Relaxed point defects in SiC (P63mc)

Each is one defect in a periodic cell, named by the atoms that it adds and removes. Nearby atoms may have rearranged, and its site needn't be the most stable one. Unless it was free, the lattice is the bulk crystal's, which may come from another functional.

Nb in place of one Si atom (C72NbSi71, charge +1), relaxed in r2SCAN:
144
Lattice="9.237 0 0 4.6185 7.9995 0 0 0 20.1367" pbc="T T T"
C 0.001 0.001 1.89
C 3.081 0 1.885
C 6.158 0 1.885
C 1.538 2.665 1.89
C 4.619 2.669 1.878
C 7.699 2.666 1.889
C 3.082 5.331 1.88
C 6.158 5.332 1.881
C 9.238 5.334 1.886
Si 3.087 1.782 2.495
Si 6.157 1.782 2.494
Si 9.24 1.78 2.507
Si 4.623 4.447 2.501
Si 7.7 4.45 2.496
Si 10.783 4.449 2.495
Si 6.164 7.11 2.496
Si 9.241 7.114 2.505
Si 12.318 7.109 2.495
C 3.094 1.791 4.386
C 6.155 1.789 4.385
C 9.242 1.782 4.435
C 4.628 4.452 4.398
C 7.699 4.455 4.39
C 10.793 4.453 4.387
C 6.167 7.11 4.389
C 9.245 7.117 4.403
C 12.323 7.106 4.386
Si 1.582 0.882 4.989
Si 4.627 0.899 5.023
Si 7.671 0.877 4.983
Si 3.093 3.566 5.023
Si 6.168 3.565 5.022
Si 9.25 3.598 4.989
Si 4.629 6.23 5.021
Si 7.709 6.231 5.025
Si 10.786 6.228 5.023
C 1.69 0.839 6.876
C 7.562 0.817 6.871
C 4.628 0.897 6.924
C 3.098 3.571 6.925
C 6.175 3.567 6.925
C 9.262 3.711 6.876
C 4.633 6.24 6.925
C 7.713 6.233 6.925
C 10.785 6.23 6.923
Nb 9.234 1.774 7.501
Si 3.127 1.801 7.567
Si 6.124 1.797 7.568
Si 4.632 4.456 7.558
Si 7.686 4.484 7.565
Si 10.815 4.478 7.566
Si 6.186 7.084 7.565
Si 9.247 7.119 7.561
Si 12.311 7.076 7.568
C 3.088 1.788 9.449
C 6.164 1.787 9.449
C 4.628 4.452 9.445
C 7.705 4.451 9.447
C 10.787 4.451 9.448
C 6.167 7.117 9.447
C 9.246 7.118 9.444
C 12.325 7.115 9.449
C 9.243 1.783 9.556
Si 3.088 0.004 10.083
Si 6.161 0.003 10.083
Si 1.568 2.684 10.11
Si 4.623 2.675 10.089
Si 7.678 2.685 10.111
Si 3.087 5.334 10.089
Si 6.161 5.336 10.087
Si 9.244 5.34 10.083
Si 4.623 7.974 10.111
C 3.081 0.001 11.963
C 6.16 0.001 11.963
C 1.547 2.671 11.982
C 4.62 2.669 11.967
C 7.693 2.672 11.982
C 3.082 5.333 11.968
C 6.16 5.333 11.966
C 9.239 5.334 11.963
C 4.621 7.993 11.982
Si 1.541 0.885 12.602
Si 4.617 0.887 12.596
Si 7.693 0.886 12.602
Si 3.082 3.556 12.606
Si 6.151 3.557 12.606
Si 9.236 3.557 12.602
Si 4.617 6.213 12.606
Si 7.696 6.22 12.596
Si 10.775 6.22 12.596
C 1.535 0.883 14.481
C 4.613 0.883 14.477
C 7.691 0.883 14.48
C 3.075 3.551 14.484
C 6.151 3.551 14.484
C 9.232 3.551 14.48
C 4.613 6.214 14.483
C 7.692 6.216 14.476
C 10.771 6.216 14.477
Si 3.072 1.769 15.112
Si 6.149 1.769 15.112
Si 9.229 1.77 15.11
Si 4.61 4.436 15.118
Si 7.689 4.437 15.111
Si 10.768 4.437 15.112
Si 6.15 7.102 15.111
Si 9.229 7.102 15.109
Si 12.307 7.102 15.112
C 3.067 1.766 17.001
C 6.147 1.767 17.001
C 9.225 1.766 17
C 4.607 4.433 17.006
C 7.686 4.433 17
C 10.765 4.433 17.001
C 6.146 7.099 17
C 9.226 7.099 16.999
C 12.305 7.099 17.001
Si 1.531 0.88 17.622
Si 4.61 0.88 17.621
Si 7.689 0.88 17.622
Si 3.069 3.546 17.624
Si 6.15 3.546 17.624
Si 9.228 3.547 17.622
Si 4.61 6.214 17.624
Si 7.689 6.213 17.62
Si 10.768 6.213 17.621
C 1.533 0.881 19.51
C 4.612 0.882 19.508
C 7.69 0.882 19.51
C 3.07 3.548 19.511
C 6.153 3.548 19.511
C 9.231 3.55 19.51
C 4.612 6.216 19.511
C 7.692 6.215 19.508
C 10.769 6.215 19.508
Si 4.615 2.662 20.126
Si 7.696 2.662 20.13
Si 10.77 2.661 20.13
Si 6.156 5.33 20.127
Si 9.233 5.33 20.13
Si 12.312 5.329 20.127
Si 7.695 7.995 20.129
Si 10.772 7.995 20.129
Si 13.852 7.997 20.13

Nb in place of one Si atom (C72NbSi71, charge -1, atomic moments summing to 1.4 μB), relaxed in r2SCAN:
144
Lattice="9.237 0 0 4.6185 7.9995 0 0 0 20.1367" pbc="T T T"
Si 0 0.001 0.008
Si 7.7 2.662 0.008
Si 10.772 2.662 0.008
Si 6.158 5.33 -0.002
Si 9.236 5.331 0.004
Si 7.698 7.996 0.004
Si 10.775 7.996 0.002
C 0.002 0.004 1.894
C 3.082 0 1.886
C 6.159 -0.001 1.885
C 1.537 2.664 1.895
C 4.621 2.671 1.873
C 7.703 2.664 1.894
C 3.084 5.331 1.874
C 6.159 5.333 1.875
C 9.239 5.334 1.887
Si 3.089 1.785 2.509
Si 6.156 1.783 2.507
Si 9.241 1.78 2.548
Si 4.624 4.448 2.513
Si 7.697 4.449 2.51
Si 10.787 4.449 2.509
Si 6.163 7.108 2.509
Si 9.241 7.113 2.522
Si 12.319 7.106 2.508
C 3.098 1.792 4.377
C 6.149 1.788 4.377
C 4.626 4.45 4.398
C 7.693 4.454 4.381
C 10.796 4.455 4.379
C 6.164 7.103 4.38
C 9.242 7.115 4.409
C 12.319 7.1 4.378
C 9.242 1.781 4.463
Si 1.596 0.873 5.023
Si 4.624 0.901 5.039
Si 7.656 0.868 5.017
Si 3.087 3.562 5.031
Si 6.17 3.56 5.031
Si 9.248 3.615 5.027
Si 4.627 6.233 5.031
Si 7.701 6.226 5.041
Si 10.788 6.224 5.04
C 7.495 0.775 6.849
C 1.755 0.792 6.85
C 4.626 0.905 6.929
C 3.093 3.568 6.927
C 6.177 3.563 6.927
C 9.256 3.795 6.854
C 4.631 6.242 6.927
C 7.699 6.227 6.928
C 10.792 6.225 6.93
Nb 9.223 1.768 7.359
Si 9.243 7.117 7.547
Si 3.109 1.781 7.563
Si 6.135 1.78 7.564
Si 4.63 4.454 7.554
Si 7.709 4.479 7.558
Si 10.79 4.474 7.562
Si 6.192 7.107 7.558
Si 12.302 7.094 7.564
C 4.625 4.451 9.448
C 9.241 7.116 9.441
C 3.083 1.785 9.454
C 6.161 1.784 9.455
C 10.783 4.449 9.454
C 7.702 4.451 9.451
C 6.164 7.116 9.451
C 12.32 7.114 9.455
C 9.238 1.783 9.556
Si 3.081 0.005 10.068
Si 6.16 0.003 10.069
Si 9.24 0.016 10.083
Si 4.62 2.67 10.078
Si 7.711 2.665 10.084
Si 10.763 2.661 10.08
Si 3.081 5.335 10.078
Si 6.162 5.337 10.076
Si 9.241 5.334 10.068
C 3.08 0.002 11.964
C 6.159 0.001 11.964
C 1.549 2.672 11.983
C 4.619 2.671 11.971
C 7.686 2.675 11.984
C 3.082 5.332 11.971
C 6.158 5.334 11.97
C 9.238 5.334 11.964
C 4.619 7.987 11.983
Si 1.536 0.887 12.588
Si 4.617 0.889 12.585
Si 7.697 0.888 12.589
Si 3.079 3.554 12.596
Si 6.154 3.556 12.597
Si 9.234 3.552 12.588
Si 4.617 6.218 12.597
Si 7.695 6.22 12.584
Si 10.776 6.22 12.584
C 1.536 0.883 14.481
C 4.614 0.885 14.478
C 7.693 0.884 14.482
C 3.077 3.552 14.487
C 6.15 3.553 14.487
C 9.233 3.552 14.481
C 4.615 6.213 14.487
C 7.694 6.217 14.477
C 10.773 6.217 14.478
Si 3.072 1.771 15.108
Si 6.152 1.772 15.108
Si 9.231 1.772 15.108
Si 4.612 4.438 15.116
Si 7.691 4.438 15.107
Si 10.77 4.437 15.108
Si 6.152 7.104 15.108
Si 9.231 7.104 15.104
Si 12.31 7.104 15.108
C 3.071 1.768 17.002
C 6.149 1.768 17.002
C 9.228 1.768 17.003
C 4.61 4.435 17.009
C 7.689 4.435 17.003
C 10.767 4.435 17.002
C 6.15 7.101 17.003
C 9.229 7.101 16.999
C 12.307 7.101 17.002
Si 1.534 0.881 17.627
Si 4.613 0.881 17.625
Si 7.691 0.881 17.627
Si 3.072 3.547 17.626
Si 6.154 3.547 17.627
Si 9.231 3.548 17.627
Si 4.613 6.216 17.627
Si 7.693 6.215 17.625
Si 10.77 6.215 17.625
C 1.537 0.884 19.513
C 4.615 0.883 19.509
C 7.694 0.884 19.513
C 3.072 3.548 19.51
C 6.158 3.549 19.511
C 9.234 3.55 19.513
C 4.616 6.22 19.511
C 7.696 6.217 19.509
C 10.773 6.217 19.509
Si 4.618 2.665 20.133
Si 3.079 5.33 20.134

Nb in place of one Si atom (C72NbSi71, atomic moments summing to 0.8 μB), loosely relaxed in r2SCAN:
144
Lattice="9.237 0 0 4.6185 7.9995 0 0 0 20.1367" pbc="T T T"
Si 7.698 2.662 0.003
Si 10.772 2.661 0.003
Si 9.235 5.331 0
Si 4.616 7.998 0.003
Si 7.697 7.995 0
Si 10.773 7.995 0
C 0.003 0.004 1.894
C 3.084 0.002 1.888
C 6.16 0.002 1.888
C 1.54 2.666 1.894
C 4.623 2.673 1.878
C 7.703 2.667 1.894
C 3.086 5.333 1.878
C 6.16 5.334 1.88
C 9.241 5.336 1.888
Si 3.092 1.786 2.503
Si 6.159 1.785 2.504
Si 9.242 1.781 2.529
Si 4.626 4.45 2.511
Si 7.701 4.452 2.506
Si 10.789 4.452 2.503
Si 6.166 7.111 2.505
Si 9.244 7.115 2.516
Si 12.322 7.109 2.505
C 3.104 1.797 4.381
C 6.158 1.793 4.385
C 4.633 4.456 4.402
C 7.7 4.459 4.386
C 10.802 4.46 4.381
C 6.171 7.11 4.386
C 9.249 7.121 4.408
C 12.327 7.109 4.385
C 9.248 1.786 4.451
Si 1.597 0.882 5.006
Si 4.631 0.905 5.034
Si 7.669 0.877 5.004
Si 3.096 3.57 5.031
Si 6.175 3.568 5.032
Si 9.256 3.614 5.008
Si 4.634 6.238 5.031
Si 7.711 6.233 5.036
Si 10.792 6.231 5.035
C 1.733 0.832 6.857
C 7.507 0.791 6.862
C 4.627 0.903 6.929
C 3.104 3.576 6.931
C 6.182 3.57 6.931
C 9.275 3.743 6.858
C 4.637 6.249 6.931
C 7.712 6.232 6.929
C 10.788 6.227 6.929
Nb 9.205 1.741 7.434
Si 3.123 1.798 7.568
Si 6.119 1.797 7.572
Si 4.638 4.461 7.559
Si 7.714 4.476 7.563
Si 10.803 4.474 7.566
Si 6.193 7.108 7.563
Si 9.248 7.12 7.557
Si 12.305 7.078 7.57
C 4.629 4.453 9.449
C 7.707 4.451 9.449
C 6.168 7.117 9.449
C 9.247 7.119 9.446
C 3.086 1.791 9.454
C 6.162 1.791 9.456
C 10.788 4.447 9.453
C 12.326 7.111 9.455
C 9.232 1.773 9.571
Si 3.085 0.007 10.075
Si 6.163 0.005 10.078
Si 4.621 2.675 10.088
Si 7.698 2.678 10.104
Si 10.777 2.669 10.095
Si 3.085 5.333 10.086
Si 6.166 5.337 10.081
Si 9.245 5.336 10.075
Si 4.627 7.992 10.107
C 3.079 0 11.963
C 6.159 0 11.965
C 1.544 2.668 11.983
C 4.617 2.67 11.972
C 7.687 2.671 11.991
C 3.081 5.328 11.972
C 6.159 5.332 11.968
C 9.238 5.332 11.963
C 4.618 7.983 11.993
Si 1.536 0.883 12.598
Si 4.615 0.886 12.592
Si 7.694 0.884 12.599
Si 3.077 3.552 12.603
Si 6.15 3.555 12.605
Si 9.233 3.552 12.598
Si 4.616 6.21 12.606
Si 7.696 6.219 12.591
Si 10.774 6.218 12.592
C 1.534 0.881 14.484
C 4.613 0.882 14.479
C 7.69 0.881 14.485
C 3.073 3.548 14.488
C 9.231 3.549 14.484
C 6.149 3.55 14.489
C 4.613 6.209 14.489
C 7.692 6.215 14.478
C 10.771 6.214 14.479
Si 3.07 1.767 15.112
Si 6.149 1.768 15.112
Si 9.228 1.768 15.112
Si 4.609 4.433 15.12
Si 7.688 4.435 15.112
Si 10.767 4.435 15.112
Si 6.149 7.1 15.112
Si 9.229 7.101 15.108
Si 12.307 7.1 15.112
C 3.067 1.765 17.004
C 6.146 1.765 17.005
C 9.225 1.765 17.005
C 4.606 4.431 17.011
C 7.686 4.432 17.004
C 10.764 4.432 17.004
C 6.147 7.098 17.004
C 9.226 7.098 17
C 12.304 7.098 17.005
Si 1.531 0.879 17.626
Si 4.61 0.878 17.625
Si 7.689 0.879 17.627
Si 3.069 3.544 17.627
Si 6.151 3.545 17.627
Si 9.228 3.546 17.626
Si 4.61 6.213 17.627
Si 7.69 6.213 17.625
Si 10.767 6.213 17.625
C 1.534 0.882 19.515
C 4.614 0.882 19.511
C 7.692 0.882 19.515
C 3.071 3.547 19.513
C 6.155 3.548 19.513
C 9.232 3.549 19.514
C 4.614 6.217 19.513
C 7.693 6.215 19.511
C 10.771 6.215 19.511
Si 4.617 2.664 20.132
Si 3.078 5.329 20.132
Si 6.156 5.329 20.133

Nb in place of one Si atom (C72NbSi71, charge +1), loosely relaxed in HSE06:
144
Lattice="9.237 0 0 4.6185 7.9995 0 0 0 20.1367" pbc="T T T"
C 0.001 0.001 1.892
C 3.081 0 1.887
C 6.158 0 1.886
C 4.619 2.669 1.88
C 7.7 2.666 1.893
C 10.775 2.666 1.891
C 3.082 5.332 1.879
C 6.159 5.333 1.882
C 9.238 5.333 1.886
Si 3.087 1.783 2.498
Si 6.156 1.782 2.498
Si 9.24 1.779 2.511
Si 4.623 4.448 2.502
Si 10.784 4.45 2.499
Si 7.699 4.45 2.501
Si 6.163 7.11 2.501
Si 9.241 7.113 2.509
Si 12.318 7.108 2.498
C 3.094 1.788 4.39
C 6.154 1.788 4.389
C 9.24 1.781 4.438
C 4.627 4.451 4.398
C 7.7 4.454 4.394
C 10.79 4.453 4.391
C 6.167 7.11 4.394
C 9.243 7.116 4.407
C 12.32 7.104 4.389
Si 1.579 0.883 4.993
Si 4.626 0.897 5.029
Si 7.67 0.876 4.987
Si 3.092 3.565 5.023
Si 6.166 3.565 5.023
Si 9.249 3.595 4.995
Si 4.628 6.229 5.023
Si 7.708 6.229 5.031
Si 10.785 6.227 5.029
C 1.674 0.847 6.883
C 7.573 0.823 6.878
C 4.627 0.9 6.93
C 3.099 3.571 6.924
C 6.174 3.566 6.925
C 9.263 3.692 6.885
C 4.633 6.238 6.926
C 7.708 6.231 6.933
C 10.787 6.228 6.931
Nb 9.225 1.769 7.495
Si 3.122 1.802 7.568
Si 6.127 1.799 7.571
Si 4.632 4.456 7.559
Si 7.687 4.478 7.565
Si 10.815 4.472 7.567
Si 6.181 7.088 7.566
Si 9.246 7.118 7.559
Si 12.314 7.078 7.57
C 3.088 1.786 9.45
C 10.785 4.45 9.449
C 4.627 4.451 9.446
C 7.705 4.452 9.448
C 6.167 7.115 9.448
C 9.244 7.117 9.443
C 6.161 1.785 9.452
C 9.242 1.782 9.532
C 12.322 7.113 9.451
Si 3.087 0.004 10.082
Si 6.159 0.002 10.082
Si 1.563 2.681 10.102
Si 4.622 2.675 10.089
Si 7.68 2.683 10.102
Si 3.086 5.333 10.087
Si 6.161 5.335 10.087
Si 9.243 5.34 10.082
Si 4.623 7.977 10.102
C 3.08 0.001 11.962
C 6.16 0.001 11.962
C 1.547 2.671 11.974
C 4.62 2.669 11.968
C 7.693 2.672 11.974
C 3.082 5.333 11.966
C 6.159 5.334 11.967
C 9.239 5.333 11.962
C 4.621 7.992 11.974
Si 1.54 0.886 12.597
Si 4.617 0.887 12.595
Si 7.695 0.886 12.597
Si 3.081 3.556 12.604
Si 6.153 3.556 12.604
Si 9.236 3.556 12.598
Si 4.617 6.215 12.604
Si 7.697 6.22 12.594
Si 10.775 6.22 12.594
C 1.535 0.884 14.476
C 4.614 0.885 14.475
C 7.694 0.884 14.476
C 3.077 3.552 14.481
C 6.151 3.552 14.481
C 9.233 3.551 14.476
C 4.615 6.215 14.481
C 7.693 6.217 14.475
C 10.772 6.217 14.475
Si 3.072 1.77 15.11
Si 6.152 1.771 15.11
Si 9.23 1.771 15.11
Si 4.611 4.438 15.116
Si 7.691 4.437 15.11
Si 10.77 4.438 15.109
Si 6.152 7.104 15.11
Si 9.23 7.104 15.108
Si 12.309 7.103 15.109
C 3.069 1.766 16.999
C 6.147 1.766 16.999
C 9.226 1.767 17
C 4.608 4.434 17.004
C 7.687 4.434 16.999
C 10.765 4.435 16.998
C 6.148 7.1 16.999
C 9.226 7.1 16.997
C 12.304 7.1 16.999
Si 1.532 0.881 17.622
Si 4.61 0.88 17.622
Si 7.689 0.88 17.622
Si 3.07 3.547 17.62
Si 6.151 3.547 17.621
Si 9.229 3.548 17.622
Si 4.611 6.215 17.621
Si 7.69 6.214 17.622
Si 10.767 6.214 17.621
C 1.534 0.883 19.51
C 4.613 0.884 19.509
C 7.693 0.884 19.511
C 3.072 3.549 19.507
C 6.155 3.549 19.508
C 9.231 3.549 19.511
C 4.614 6.219 19.508
C 7.692 6.217 19.51
C 10.772 6.216 19.509
Si 4.616 2.665 20.127
Si 7.696 2.663 20.133
Si 10.773 2.663 20.132
Si 3.078 5.329 20.126
Si 6.155 5.329 20.128
Si 9.235 5.331 20.13
Si 7.696 7.997 20.131
Si 10.773 7.996 20.13
Si 13.853 7.998 20.132

Nb in place of one Si atom (C72NbSi71, atomic moments summing to 0.8 μB), loosely relaxed in HSE06:
144
Lattice="9.237 0 0 4.6185 7.9995 0 0 0 20.1367" pbc="T T T"
Si 0 0 0.005
Si 7.699 2.663 0.005
Si 10.773 2.663 0.005
Si 9.237 5.332 0.002
Si 7.698 7.997 0.002
Si 10.775 7.997 0.002
C 0.004 0.004 1.896
C 3.084 0.002 1.89
C 6.16 0.001 1.89
C 1.54 2.666 1.897
C 4.623 2.671 1.879
C 7.704 2.667 1.897
C 3.086 5.334 1.878
C 6.161 5.335 1.88
C 9.241 5.336 1.89
Si 3.092 1.786 2.507
Si 6.159 1.785 2.509
Si 9.243 1.781 2.535
Si 4.626 4.45 2.51
Si 7.7 4.452 2.509
Si 10.789 4.452 2.507
Si 6.166 7.11 2.509
Si 9.244 7.115 2.522
Si 12.322 7.11 2.509
C 3.103 1.793 4.385
C 6.157 1.79 4.39
C 4.631 4.455 4.401
C 7.701 4.459 4.39
C 10.799 4.46 4.385
C 6.171 7.11 4.39
C 9.247 7.119 4.413
C 12.324 7.108 4.39
C 9.247 1.785 4.458
Si 1.596 0.881 5.012
Si 4.63 0.903 5.041
Si 7.669 0.876 5.012
Si 3.095 3.568 5.03
Si 6.173 3.566 5.03
Si 9.255 3.612 5.015
Si 4.632 6.236 5.03
Si 7.709 6.231 5.042
Si 10.791 6.229 5.042
C 1.717 0.841 6.864
C 7.522 0.798 6.874
C 4.627 0.906 6.938
C 3.106 3.577 6.929
C 6.181 3.569 6.929
C 9.276 3.727 6.865
C 4.637 6.248 6.929
C 7.707 6.229 6.937
C 10.792 6.225 6.937
Nb 9.2 1.742 7.437
Si 3.118 1.798 7.567
Si 6.124 1.797 7.573
Si 4.639 4.462 7.559
Si 7.715 4.47 7.561
Si 10.803 4.469 7.565
Si 6.189 7.112 7.562
Si 9.247 7.119 7.556
Si 12.309 7.081 7.572
C 7.708 4.45 9.449
C 4.629 4.452 9.45
C 9.245 7.116 9.446
C 3.082 1.787 9.455
C 6.158 1.788 9.459
C 10.783 4.445 9.453
C 6.168 7.118 9.451
C 12.322 7.108 9.458
C 9.229 1.769 9.552
Si 3.085 0.005 10.078
Si 6.161 0.003 10.079
Si 4.617 2.674 10.085
Si 7.7 2.673 10.097
Si 10.77 2.664 10.088
Si 3.082 5.329 10.084
Si 6.166 5.337 10.079
Si 9.243 5.336 10.077
Si 4.624 7.994 10.1
C 3.079 0 11.966
C 6.159 -0.001 11.966
C 1.543 2.667 11.976
C 4.617 2.669 11.971
C 7.684 2.671 11.983
C 3.08 5.328 11.97
C 6.158 5.331 11.967
C 9.238 5.331 11.966
C 4.618 7.981 11.986
Si 1.534 0.883 12.593
Si 4.616 0.887 12.591
Si 7.696 0.885 12.595
Si 9.232 3.549 12.592
Si 3.075 3.551 12.599
Si 6.151 3.554 12.603
Si 4.615 6.211 12.604
Si 7.695 6.218 12.59
Si 10.775 6.218 12.591
C 1.535 0.882 14.479
C 4.613 0.883 14.478
C 7.692 0.882 14.48
C 3.076 3.55 14.484
C 6.148 3.552 14.486
C 9.231 3.55 14.478
C 4.614 6.21 14.487
C 7.693 6.216 14.477
C 10.772 6.215 14.478
Si 3.07 1.769 15.11
Si 6.151 1.77 15.109
Si 9.23 1.769 15.108
Si 4.609 4.435 15.119
Si 7.689 4.436 15.108
Si 10.768 4.435 15.109
Si 6.15 7.102 15.109
Si 9.23 7.103 15.108
Si 12.309 7.102 15.109
C 3.069 1.766 17.001
C 6.148 1.766 17.001
C 9.227 1.767 17.001
C 4.607 4.432 17.009
C 7.688 4.433 17
C 10.765 4.434 17.001
C 6.148 7.099 17.001
C 9.227 7.099 17
C 12.305 7.1 17.001
Si 1.532 0.88 17.625
Si 4.611 0.88 17.624
Si 7.69 0.88 17.625
Si 3.07 3.546 17.626
Si 6.152 3.546 17.625
Si 9.23 3.547 17.625
Si 4.611 6.215 17.625
Si 7.69 6.213 17.624
Si 10.769 6.214 17.624
C 1.536 0.884 19.513
C 4.615 0.884 19.511
C 7.694 0.884 19.513
C 3.072 3.549 19.512
C 6.158 3.549 19.511
C 9.233 3.55 19.513
C 4.616 6.22 19.511
C 7.695 6.218 19.511
C 10.773 6.217 19.511
Si 4.619 2.666 20.132
Si 3.08 5.331 20.132
Si 6.157 5.33 20.133

Nb in place of one Si atom (C72NbSi71, charge -1, atomic moments summing to 1.4 μB), loosely relaxed in HSE06:
144
Lattice="9.237 0 0 4.6185 7.9995 0 0 0 20.1367" pbc="T T T"
Si 9.235 0 0.007
Si 7.699 2.662 0.006
Si 10.772 2.662 0.006
Si 9.236 5.332 0.002
Si 7.697 7.996 0.002
Si 10.774 7.996 0.002
C 0.002 0.003 1.893
C 3.082 0 1.885
C 4.62 2.671 1.872
C 7.702 2.665 1.893
C 10.773 2.664 1.892
C 3.084 5.33 1.872
C 6.157 5.332 1.875
C 9.239 5.334 1.885
C 10.776 7.999 1.884
Si 3.089 1.785 2.51
Si 6.155 1.784 2.509
Si 9.24 1.78 2.549
Si 4.623 4.447 2.517
Si 7.697 4.45 2.513
Si 10.787 4.449 2.511
Si 6.163 7.107 2.512
Si 9.241 7.113 2.526
Si 12.319 7.105 2.509
C 3.099 1.792 4.378
C 6.148 1.79 4.377
C 4.627 4.451 4.403
C 7.693 4.455 4.383
C 10.797 4.455 4.379
C 6.165 7.103 4.382
C 9.243 7.115 4.412
C 12.32 7.099 4.378
C 9.24 1.78 4.462
Si 1.596 0.872 5.028
Si 4.625 0.902 5.045
Si 7.654 0.867 5.021
Si 3.086 3.562 5.038
Si 6.171 3.56 5.039
Si 9.248 3.615 5.03
Si 4.627 6.235 5.039
Si 7.701 6.226 5.048
Si 10.789 6.224 5.046
C 7.492 0.774 6.849
C 1.757 0.787 6.852
C 4.624 0.907 6.934
C 3.095 3.568 6.933
C 6.177 3.562 6.935
C 9.254 3.797 6.855
C 4.63 6.243 6.935
C 7.7 6.226 6.935
C 10.792 6.222 6.934
Nb 9.226 1.768 7.332
Si 9.245 7.117 7.549
Si 3.107 1.78 7.564
Si 6.136 1.776 7.568
Si 4.631 4.455 7.557
Si 7.711 4.479 7.563
Si 10.788 4.471 7.563
Si 6.193 7.108 7.563
Si 12.299 7.097 7.568
C 9.243 7.117 9.445
C 3.085 1.788 9.456
C 6.161 1.788 9.458
C 9.241 1.783 9.546
C 7.701 4.449 9.455
C 10.787 4.448 9.456
C 4.626 4.451 9.452
C 6.162 7.115 9.456
C 12.324 7.112 9.458
Si 3.08 0.007 10.066
Si 6.164 0.005 10.067
Si 9.24 0.021 10.08
Si 4.62 2.671 10.08
Si 7.716 2.661 10.081
Si 10.762 2.66 10.079
Si 3.082 5.335 10.079
Si 6.164 5.338 10.078
Si 9.242 5.333 10.066
C 3.08 0.002 11.963
C 6.159 0.001 11.963
C 1.552 2.674 11.983
C 4.619 2.672 11.973
C 7.686 2.676 11.983
C 3.083 5.332 11.973
C 6.158 5.333 11.971
C 9.238 5.334 11.963
C 4.62 7.986 11.983
Si 1.536 0.889 12.585
Si 4.617 0.888 12.583
Si 7.699 0.889 12.584
Si 3.079 3.555 12.598
Si 6.155 3.556 12.597
Si 9.236 3.551 12.585
Si 4.618 6.218 12.597
Si 7.696 6.221 12.583
Si 10.776 6.22 12.583
C 1.536 0.884 14.479
C 4.615 0.885 14.476
C 7.693 0.884 14.478
C 3.078 3.553 14.488
C 6.15 3.553 14.488
C 9.233 3.552 14.479
C 4.615 6.213 14.488
C 7.694 6.218 14.477
C 10.773 6.218 14.476
Si 3.072 1.771 15.105
Si 6.152 1.771 15.106
Si 9.231 1.771 15.103
Si 4.612 4.438 15.116
Si 7.692 4.438 15.105
Si 10.77 4.438 15.105
Si 6.152 7.104 15.105
Si 9.231 7.104 15.102
Si 12.31 7.105 15.106
C 3.069 1.767 17
C 6.149 1.767 17
C 9.228 1.768 16.999
C 4.609 4.435 17.01
C 7.689 4.435 17
C 10.766 4.435 17
C 6.15 7.101 17
C 9.227 7.101 16.997
C 12.306 7.101 17
Si 1.533 0.882 17.624
Si 4.612 0.881 17.622
Si 7.691 0.882 17.623
Si 3.07 3.547 17.623
Si 6.154 3.547 17.624
Si 9.231 3.548 17.623
Si 4.612 6.217 17.624
Si 7.692 6.215 17.622
Si 10.769 6.215 17.622
C 1.535 0.883 19.511
C 4.615 0.883 19.507
C 7.693 0.883 19.51
C 3.072 3.548 19.508
C 6.157 3.549 19.508
C 9.233 3.55 19.511
C 4.615 6.22 19.509
C 7.694 6.217 19.508
C 10.772 6.217 19.507
Si 4.617 2.665 20.132
Si 3.079 5.329 20.132
Si 6.156 5.33 20.134
